Relaxed structures: Ia-3 AgSbF6(110) on P-4m2 InGaP2(112) [zincblende (110)]

2 cells of AgSbF6(110) on 3 of InGaP2(112), with [001] along [20-1]; the film is strained by +2.5% and +1.8% in the plane and −1.8% along its normal. The learned potential PET-MAD placed the film on the substrate, for up to three pairs of terminations. DFT then relaxed up to 6 Å on each side of the interface, with the rest of the substrate held and the rest of the film rigid, and the same atoms of each slab alone.

The interface (24 Ag, 144 F, 33 Ga, 33 In, 66 P and 24 Sb atoms), relaxed in r2SCAN+rVV10:
324
Lattice="5.6352 8.0219 0 -11.2703 8.0219 0 0 0 56" pbc="T T F"
P -1.456 1.657 6.778
P -7.092 9.679 6.778
P -1.456 9.679 6.778
P -7.317 5.893 6.934
P -1.682 5.893 6.934
P 3.953 5.893 6.934
In -0.378 3.819 7.442
In -6.013 11.841 7.442
In -0.378 11.841 7.442
Ga -6.036 7.747 7.507
Ga -0.401 7.747 7.507
Ga 5.234 7.747 7.507
Ga -2.827 5.791 9.031
Ga 2.808 5.791 9.031
P -9.868 7.706 8.998
P -4.233 7.706 8.998
P 1.402 7.706 8.998
In -8.452 9.8 8.955
In -2.817 9.8 8.955
In 2.818 9.8 8.955
Ga -2.827 13.812 9.031
P -4.222 3.874 9.175
P 1.413 3.874 9.175
P -4.222 11.896 9.175
P -7.05 5.732 10.978
P -1.415 5.732 10.978
P -7.05 13.754 10.978
P -1.452 1.892 11.128
Ga -0.019 3.798 11.099
In -5.652 7.838 11.103
In -0.017 7.838 11.103
P -7.087 9.914 11.128
P -1.452 9.914 11.128
Ga -5.654 11.82 11.099
Ga -0.019 11.82 11.099
In -5.652 15.859 11.103
P -4.226 3.742 12.993
P 1.409 3.742 12.993
P -4.226 11.764 12.993
In -2.818 5.833 13.078
In 2.818 5.833 13.078
Ga -8.453 9.844 13.078
Ga -2.818 9.844 13.078
Ga 2.818 9.844 13.078
In -2.818 13.855 13.078
P -9.862 7.925 13.163
P -4.226 7.925 13.163
P 1.409 7.925 13.163
P -1.409 1.762 14.999
P -7.044 9.784 14.999
P -1.409 9.784 14.999
In 0 3.854 15.083
Ga -5.635 7.865 15.083
Ga 0 7.865 15.083
In -5.635 11.876 15.083
In 0 11.876 15.083
Ga -5.635 15.887 15.083
P -7.044 5.945 15.168
P -1.409 5.945 15.168
P -7.044 13.967 15.168
P -9.861 7.805 17.004
P -4.226 7.805 17.004
P 1.409 7.805 17.004
Ga -2.818 5.886 17.089
Ga 2.818 5.886 17.089
In -8.453 9.896 17.089
In -2.818 9.896 17.089
In 2.818 9.896 17.089
Ga -2.818 13.907 17.089
P -4.226 3.966 17.174
P 1.409 3.966 17.174
P -4.226 11.988 17.174
P -7.044 5.826 19.009
P -1.409 5.826 19.009
P -7.044 13.848 19.009
Ga 0 3.906 19.094
In -5.635 7.917 19.094
In 0 7.917 19.094
Ga -5.635 11.928 19.094
Ga 0 11.928 19.094
In -5.635 15.939 19.094
P -1.409 1.987 19.179
P -7.044 10.009 19.179
P -1.409 10.009 19.179
P -4.226 3.846 21.014
P 1.409 3.846 21.014
P -4.226 11.868 21.014
In -2.818 5.938 21.099
In 2.818 5.938 21.099
Ga -8.453 9.949 21.099
Ga -2.818 9.949 21.099
Ga 2.818 9.949 21.099
In -2.818 13.96 21.099
P -9.862 8.029 21.184
P -4.226 8.029 21.184
P 1.409 8.029 21.184
P -1.457 1.851 23.045
P -1.429 9.882 23.021
In -0.02 3.919 23.071
Ga -5.653 7.96 23.073
Ga -0.011 7.961 23.091
P -7.093 9.861 23.097
In -5.668 11.951 23.082
In -0.008 11.97 23.102
Ga -5.643 16.006 23.091
P -7.064 6.043 23.202
P -1.407 6.024 23.202
P 4.236 6.054 23.181
P -4.175 7.854 24.927
P 1.399 7.882 25.025
P 1.458 4.045 25.109
Ga 2.83 5.977 25.11
P -9.906 7.905 25.06
In -2.82 9.975 25.149
Ga -2.868 14.028 25.116
P -4.25 4.079 25.222
Ga -2.761 5.948 25.189
In 2.77 10.002 25.175
P -4.233 12.089 25.181
In -8.446 9.957 25.305
Ga -5.991 12.108 26.715
Ga -0.175 4.08 26.763
In -0.392 7.943 26.789
In -5.779 7.952 26.806
Ga -0.352 11.949 26.8
In 5.242 7.873 26.865
P -7.21 5.907 27.095
P -1.386 2.128 27.22
P 3.865 5.835 27.222
P -1.615 5.824 27.276
P -1.572 10.066 27.328
P -6.929 10.086 27.413
F 1.308 3.992 28.335
F -4.085 7.872 28.318
F -5.236 4.096 28.893
F -10.667 8.123 28.868
Ag -2.523 2.759 29.187
Ag -2.676 13.934 29.168
F -5.207 13.658 29.646
Ag -6.923 9.671 29.815
F 0.154 9.668 29.803
F -3.543 5.776 29.883
F 3.972 7.452 30.02
F -2.009 7.985 30.004
F -9.39 10.077 30.097
F -1.905 11.62 30.089
Sb -3.852 7.585 30.228
F -7.918 12.223 30.223
F -0.362 3.561 30.284
Sb 1.492 3.894 30.279
F 1.242 5.776 30.283
F -5.742 7.346 30.293
F -4.201 9.414 30.515
Sb -0.115 11.373 30.615
Sb -5.51 15.303 30.561
F -9.251 7.333 30.802
F -3.877 3.286 30.974
Ag 0.089 7.63 31.113
F -0.03 0.876 31.522
F -5.774 4.983 31.548
F -0.9 5.46 32.089
F -3.552 7.243 32.061
F -6.023 14.31 32.08
F 1.533 3.733 32.167
F -0.749 10.456 32.153
F -3.388 13.171 32.163
F -7.098 9.418 32.295
F 1.524 9.059 32.363
F -1.918 2.583 32.736
F -4.877 10.812 32.757
F -9.601 7.574 33.371
F -1.069 7.742 33.368
F 1.201 6.357 33.45
F -7.153 6.477 33.537
Ag 0.558 1.927 33.729
F -5.056 8.365 33.732
F -4.299 3.329 33.831
Ag -4.774 5.87 33.799
F 3.512 8.233 33.83
Ag -2.527 9.939 33.782
Sb -0.604 5.954 33.889
Sb 2.427 9.799 33.862
Sb -6.124 9.921 33.864
Sb -3.283 13.905 33.891
F -7.236 11.448 34.015
Ag 3.911 5.913 34.082
F -2.41 5.519 34.275
F -0.102 4.206 34.432
F -5.021 13.275 34.351
F -2.611 12.222 34.494
F -7.263 8.972 35.059
F 1.189 8.972 35.059
F -2.183 2.463 35.307
F -5.001 10.485 35.307
F 0.048 0.237 35.408
F -2.77 8.259 35.408
F -8.814 6.553 35.662
F -0.362 6.553 35.662
F -5.975 5.154 35.771
F 2.478 5.154 35.771
F -9.476 10.537 36.005
F -1.023 10.537 36.005
F -5.115 7.831 36.595
F 3.338 7.831 36.595
F -3.163 6.047 36.87
F -5.981 14.069 36.87
F -4.314 3.366 36.981
F -7.132 11.388 36.981
Ag -1.902 3.91 37.205
Sb 2.322 3.9 37.196
Ag -7.536 7.93 37.198
Sb -3.316 7.917 37.199
Ag 0.917 7.93 37.198
Sb 5.136 7.917 37.199
Ag -4.72 11.932 37.205
Sb -0.496 11.922 37.196
F 0.512 4.442 37.435
F -2.306 12.464 37.435
F -0.66 1.762 37.535
F -3.478 9.784 37.535
F -9.957 8.002 37.786
F -1.505 8.002 37.786
F -5.603 5.285 38.393
F 2.849 5.285 38.393
F -9.092 10.672 38.632
F -0.639 10.672 38.632
F -6.266 9.3 38.738
F 2.187 9.3 38.738
F -3.865 7.567 38.985
F 4.588 7.567 38.985
F -1.617 5.364 39.103
F -4.435 13.386 39.103
F -7.819 6.882 39.344
F 0.634 6.882 39.344
F -3.828 3.645 39.938
F -6.646 11.667 39.938
F -1.495 2.386 40.187
F -4.312 10.408 40.187
F 0.623 4.393 40.315
F -2.195 12.414 40.315
Ag 0.916 1.912 40.538
Ag -4.728 5.914 40.532
Sb -0.493 5.919 40.538
Ag 3.725 5.914 40.532
Sb -6.123 9.93 40.53
Ag -1.902 9.934 40.538
Sb 2.33 9.93 40.53
Sb -3.311 13.941 40.538
F -10.052 7.451 40.757
F -1.599 7.451 40.757
F -7.934 9.445 40.857
F 0.518 9.445 40.857
F -5.611 8.195 41.116
F 2.842 8.195 41.116
F -1.628 4.961 41.719
F -4.446 12.982 41.719
F -7.819 6.474 41.967
F 0.634 6.474 41.967
F -5.588 4.247 42.068
F 2.865 4.248 42.068
F -3.179 2.542 42.322
F -5.997 10.564 42.322
F -0.34 1.143 42.43
F -3.157 9.165 42.43
F -3.841 6.526 42.665
F -6.658 14.547 42.665
F 0.52 3.82 43.254
F -2.297 11.842 43.254
F -8.804 10.057 43.495
F -0.351 10.057 43.495
F -9.922 7.405 43.64
F -1.47 7.405 43.64
Ag -7.474 7.987 43.744
Ag 0.979 7.987 43.744
Sb 2.321 3.9 43.85
Sb -0.496 11.921 43.85
Sb -3.287 7.905 43.861
Sb 5.166 7.905 43.861
Ag -1.847 3.682 43.966
Ag -4.665 11.704 43.966
F -5.099 8.439 44.105
F 3.353 8.439 44.105
F -6.278 5.762 44.231
F 2.175 5.762 44.231
F -4.33 3.973 44.466
F -7.147 11.995 44.466
F 0.051 1.249 45.086
F -2.766 9.271 45.086
F -3.442 6.662 45.288
F -6.26 14.684 45.288
F -0.734 5.124 45.5
F -3.552 13.146 45.5
F 1.766 3.549 45.634
F -1.051 11.57 45.634
F -7.458 9.231 45.795
F 0.995 9.231 45.795
F -2.379 2.578 46.102
F -5.197 10.6 46.102
Ag -4.912 5.591 46.834
Ag 3.541 5.591 46.834
F -9.612 7.304 46.953
F -1.159 7.304 46.953
F -7.27 5.985 47.128
F 1.183 5.985 47.128
F -5.379 8.09 47.096
F 3.074 8.09 47.096
Ag -9.876 9.705 47.134
Ag -1.423 9.705 47.134
Sb -6.362 9.708 47.313
Sb 2.091 9.708 47.313
Sb -0.653 5.502 47.378
Sb -3.471 13.524 47.378
F -2.504 5.071 47.514
F -7.454 11.289 47.457
F 0.999 11.289 47.457
F -5.321 13.093 47.514
F -0.107 3.699 47.684
F -2.925 11.72 47.684
F -7.708 8.873 48.363
F 0.744 8.873 48.363
F -2.509 2.167 48.792
F -5.327 10.189 48.792
F -0.547 5.913 49.197
F -3.364 13.935 49.197

The strained slab of Ia-3 AgSbF6(110) alone (24 Ag, 144 F and 24 Sb atoms), relaxed in r2SCAN+rVV10:
192
Lattice="5.6352 8.0219 0 -11.2703 8.0219 0 0 0 34.56" pbc="T T F"
F 2.288 3.79 6.981
F -0.529 11.812 6.981
F -0.558 0.656 7.36
F -3.375 8.677 7.36
F -3.827 6.006 7.778
F -6.645 14.027 7.778
F 0.06 3.465 8.489
F -2.758 11.486 8.489
F -9.121 9.695 8.649
F -0.668 9.695 8.649
F -1.636 7.049 8.696
F -4.454 15.071 8.695
Sb 1.94 3.555 8.794
Sb -3.488 7.543 8.831
Sb 4.965 7.543 8.831
Sb -0.877 11.577 8.795
Ag -2.317 4.242 8.996
F -5.337 7.933 9.047
F 3.116 7.934 9.047
Ag -5.135 12.264 8.996
F -6.665 5.442 9.052
F 1.787 5.442 9.051
F -4.648 3.683 9.222
F -7.466 11.704 9.222
Ag -7.821 7.554 9.336
Ag 0.632 7.555 9.335
F -0.232 0.919 10.04
F -3.049 8.94 10.04
F -3.577 6.352 10.342
F -6.395 14.373 10.342
F -0.696 5.194 10.525
F -3.513 13.215 10.526
F 1.612 3.344 10.668
F -1.205 11.367 10.668
F 1.145 9.331 10.85
F -7.308 9.331 10.85
F -2.254 2.811 11.067
F -5.071 10.833 11.067
F -9.54 7.556 11.668
F -1.088 7.556 11.667
F -7.209 6.335 11.918
F 1.245 6.335 11.917
F -5.097 8.366 12.056
F 3.356 8.366 12.056
Ag 0.591 1.817 12.174
Ag -2.226 9.839 12.173
Sb -0.555 5.844 12.3
Sb -6.201 9.898 12.279
Sb 2.252 9.898 12.279
Sb -3.372 13.865 12.301
Ag -4.738 5.95 12.394
Ag 3.715 5.95 12.394
F -4.458 3.419 12.493
F -7.275 11.441 12.494
F -2.352 5.353 12.659
F -5.17 13.375 12.659
F -0.017 4.133 12.914
F -2.835 12.154 12.914
F -7.329 8.925 13.466
F 1.124 8.925 13.466
F -2.249 2.417 13.714
F -5.066 10.438 13.714
F -0.018 0.19 13.815
F -2.835 8.211 13.815
F -8.88 6.506 14.069
F -0.427 6.506 14.069
F -6.04 5.107 14.178
F 2.412 5.107 14.178
F 1.729 2.468 14.412
F -1.089 10.49 14.412
F -5.18 7.784 15.002
F 3.272 7.784 15.002
F -3.229 6 15.277
F -6.046 14.022 15.277
F -4.379 3.319 15.388
F -7.197 11.341 15.388
Ag -1.968 3.863 15.612
Sb 2.256 3.853 15.604
Ag -7.601 7.883 15.605
Sb -3.382 7.87 15.606
Ag 0.851 7.883 15.605
Sb 5.071 7.87 15.606
Ag -4.785 11.885 15.612
Sb -0.561 11.875 15.604
F 0.447 4.395 15.842
F -2.371 12.417 15.842
F -0.725 1.715 15.942
F -3.543 9.736 15.942
F -10.023 7.955 16.193
F -1.57 7.955 16.193
F -5.669 5.238 16.8
F 2.784 5.238 16.8
F -9.157 10.625 17.039
F -0.704 10.625 17.039
F -6.331 9.253 17.145
F 2.122 9.253 17.145
F -3.93 7.52 17.392
F 4.523 7.52 17.392
F -1.682 5.317 17.511
F -4.5 13.339 17.511
F -7.884 6.835 17.751
F 0.569 6.835 17.751
F -3.893 3.598 18.345
F -6.711 11.62 18.345
F -1.56 2.339 18.594
F -4.378 10.361 18.594
F 0.558 4.346 18.722
F -2.26 12.367 18.722
Ag 0.85 1.865 18.945
Ag -4.793 5.867 18.939
Sb -0.558 5.872 18.945
Ag 3.66 5.867 18.939
Sb -6.189 9.883 18.937
Ag -1.967 9.887 18.945
Sb 2.264 9.883 18.937
Sb -3.376 13.894 18.945
F -10.117 7.404 19.164
F -1.664 7.404 19.164
F -8 9.398 19.264
F 0.453 9.398 19.264
F -5.676 8.148 19.523
F 2.777 8.148 19.523
F -1.694 4.914 20.126
F -4.511 12.935 20.126
F -7.884 6.428 20.374
F 0.569 6.428 20.374
F -5.653 4.2 20.475
F 2.8 4.2 20.475
F -3.245 2.495 20.729
F -6.062 10.517 20.729
F -0.405 1.096 20.838
F -3.223 9.118 20.838
F -3.906 6.479 21.072
F 4.547 6.479 21.072
F 0.455 3.773 21.662
F -2.363 11.795 21.662
F -8.87 10.01 21.902
F -0.417 10.01 21.902
F -9.988 7.358 22.048
F -1.535 7.358 22.048
Ag -7.539 7.94 22.152
Ag 0.914 7.94 22.152
Sb 2.256 3.853 22.257
Sb -3.352 7.858 22.268
Sb 5.101 7.858 22.268
Sb -0.562 11.874 22.257
Ag -1.913 3.635 22.373
Ag -4.73 11.656 22.373
F -5.165 8.392 22.512
F 3.288 8.392 22.512
F -6.343 5.715 22.638
F 2.11 5.715 22.638
F -4.395 3.926 22.873
F -7.213 11.948 22.873
F -0.014 1.202 23.493
F -2.832 9.224 23.493
F -3.507 6.615 23.695
F -6.325 14.637 23.695
F -0.799 5.077 23.907
F -3.617 13.099 23.907
F 1.701 3.502 24.041
F -1.117 11.523 24.041
F -7.524 9.184 24.203
F 0.929 9.184 24.203
F -2.445 2.531 24.509
F -5.262 10.553 24.509
Ag -4.977 5.544 25.241
Ag 3.476 5.544 25.241
F -9.677 7.257 25.36
F -1.225 7.257 25.36
F -7.335 5.938 25.535
F 1.117 5.938 25.535
F -5.444 8.043 25.503
F 3.008 8.043 25.503
Ag -9.941 9.658 25.541
Ag -1.488 9.658 25.541
Sb -6.427 9.661 25.721
Sb 2.026 9.661 25.721
Sb -0.719 5.455 25.785
Sb -3.536 13.477 25.785
F -2.569 5.024 25.921
F -7.519 11.242 25.864
F 0.934 11.242 25.864
F -5.387 13.046 25.921
F -0.172 3.652 26.092
F -2.99 11.673 26.092
F -7.774 8.826 26.771
F 0.679 8.826 26.771
F -2.575 2.12 27.199
F -5.392 10.142 27.199
F -0.612 5.866 27.604
F -3.43 13.888 27.604
